Relaxed structures: In0.1875Ga0.8125As/In0.25Al0.4375Ga0.3125As0.875P0.125 on GaAs(001)

Each layer is strained to the substrate's lattice, and an alloy is one quasirandom cell.

Bulk In0.25Al0.4375Ga0.3125As0.875P0.125, strained in its (001) plane (7 Al, 14 As, 5 Ga, 4 In and 2 P atoms), relaxed in r2SCAN+rVV10:
32
Lattice="7.9917 0 0 0 7.9917 0 0 0 11.6442" pbc="T T T"
Al 3.982 4.012 0.748
Al 0.015 4.056 0.705
In 0.006 7.923 0.703
Al 3.983 7.963 0.75
As 1.988 4.019 2.146
As 6.005 4.005 2.121
As 2.076 7.978 2.28
As 5.907 7.988 2.256
Al 5.986 2.048 3.601
Ga 2.002 2.057 3.621
Ga 2.007 5.943 3.629
Al 5.98 5.951 3.606
As 4.005 2.115 5.042
As 7.982 2.103 5.023
As 0 5.899 5.004
As 3.995 5.879 5.02
In 0.024 7.986 6.528
In 3.972 7.975 6.532
Al 4.029 4.019 6.569
Ga 7.975 4.015 6.558
P 5.995 4.101 7.903
As 2.011 4.004 7.994
As 5.998 7.884 8.11
As 1.993 7.989 8.196
In 5.969 2.089 9.445
Ga 2.011 2.051 9.494
Ga 1.973 5.941 9.523
Al 6.025 5.894 9.474
P 7.982 5.87 10.839
As 0.078 2.104 10.936
As 4.01 5.968 10.927
As 3.908 2.006 11.023

A superlattice of the two layers (12 Al, 46 As, 27 Ga, 9 In and 2 P atoms), relaxed in r2SCAN:
96
Lattice="7.9917 0 0 0 7.9917 0 0 0 34.8979" pbc="T T T"
In -0.001 0.007 0.722
Ga 3.996 0.009 0.681
Ga 0.001 3.993 0.712
Ga 3.995 3.989 0.702
As 2.019 3.993 2.138
As 5.973 3.991 2.139
As 2.114 0.005 2.211
As 5.876 0.007 2.215
Ga 2.054 2.014 3.593
Ga 5.937 2.015 3.597
Ga 2.055 5.98 3.587
Ga 5.936 5.979 3.587
As 0.001 1.998 4.899
As 0 5.995 4.892
As 3.995 2.011 5.11
As 3.995 5.982 5.105
Ga 3.995 0 6.548
In 0 3.998 6.531
Ga 3.995 3.997 6.542
In 0 7.99 6.529
As 2.086 0 8.075
As 5.906 0 8.074
As 2.101 3.997 8.056
As 5.891 3.997 8.055
Ga 2.05 2.01 9.478
Ga 5.941 2.01 9.477
Ga 2.05 5.982 9.478
Ga 5.941 5.982 9.477
As -0.001 2.085 10.818
As -0.001 5.907 10.817
As 3.996 1.989 10.966
As 3.996 6.002 10.967
Ga 7.991 3.997 12.339
In -0.001 -0.001 12.354
Ga 3.995 0 12.402
Ga 3.995 3.996 12.363
As 2.006 3.997 13.781
As 5.984 3.997 13.782
As 2.078 -0.001 13.895
As 5.912 7.99 13.895
Ga 2.03 2.028 15.252
Ga 5.959 2.027 15.25
Ga 2.03 5.964 15.255
Ga 5.958 5.965 15.257
As 7.989 2.08 16.608
As -0.001 5.909 16.617
As 3.995 2.006 16.729
As 3.993 5.987 16.738
Al 4.001 3.992 18.147
Al 7.988 3.99 18.108
In 0.001 0.003 18.161
Al 3.995 0.006 18.172
As 1.991 3.983 19.535
As 6.004 3.992 19.55
As 2.089 0.012 19.705
As 5.898 0.007 19.703
Al 5.978 2.05 21.049
Ga 2.006 5.933 21.016
Al 5.982 5.947 21.03
Ga 2.012 2.061 21.066
As 0.008 5.897 22.419
As 3.987 5.872 22.435
As 4.005 2.117 22.496
As 7.984 2.104 22.459
Al 4.027 4.027 24.008
Ga 7.977 4.02 23.989
In 0.028 7.981 23.958
In 3.968 7.963 23.968
P 5.997 4.105 25.338
As 2.009 4.007 25.433
As 6.001 7.88 25.545
As 1.99 7.986 25.639
Ga 2.006 2.054 26.939
In 5.971 2.09 26.884
Al 6.028 5.891 26.914
Ga 1.968 5.938 26.97
P 7.979 5.859 28.291
As 0.077 2.115 28.391
As 4.012 5.963 28.364
As 3.908 2.01 28.466
Al 3.98 4.015 29.84
Al 0.019 4.06 29.826
In 0.002 7.92 29.784
Al 3.984 7.959 29.827
As 5.989 4.01 31.233
As 2.006 4.032 31.269
As 2.077 7.966 31.35
As 5.904 7.982 31.334
Ga 2.017 2.032 32.699
Al 5.976 2.033 32.687
Al 5.967 5.963 32.712
Ga 2.029 5.968 32.756
As 4.001 2.014 34.15
As 7.988 2.089 34.077
As 7.982 5.906 34.098
As 4.01 5.981 34.187
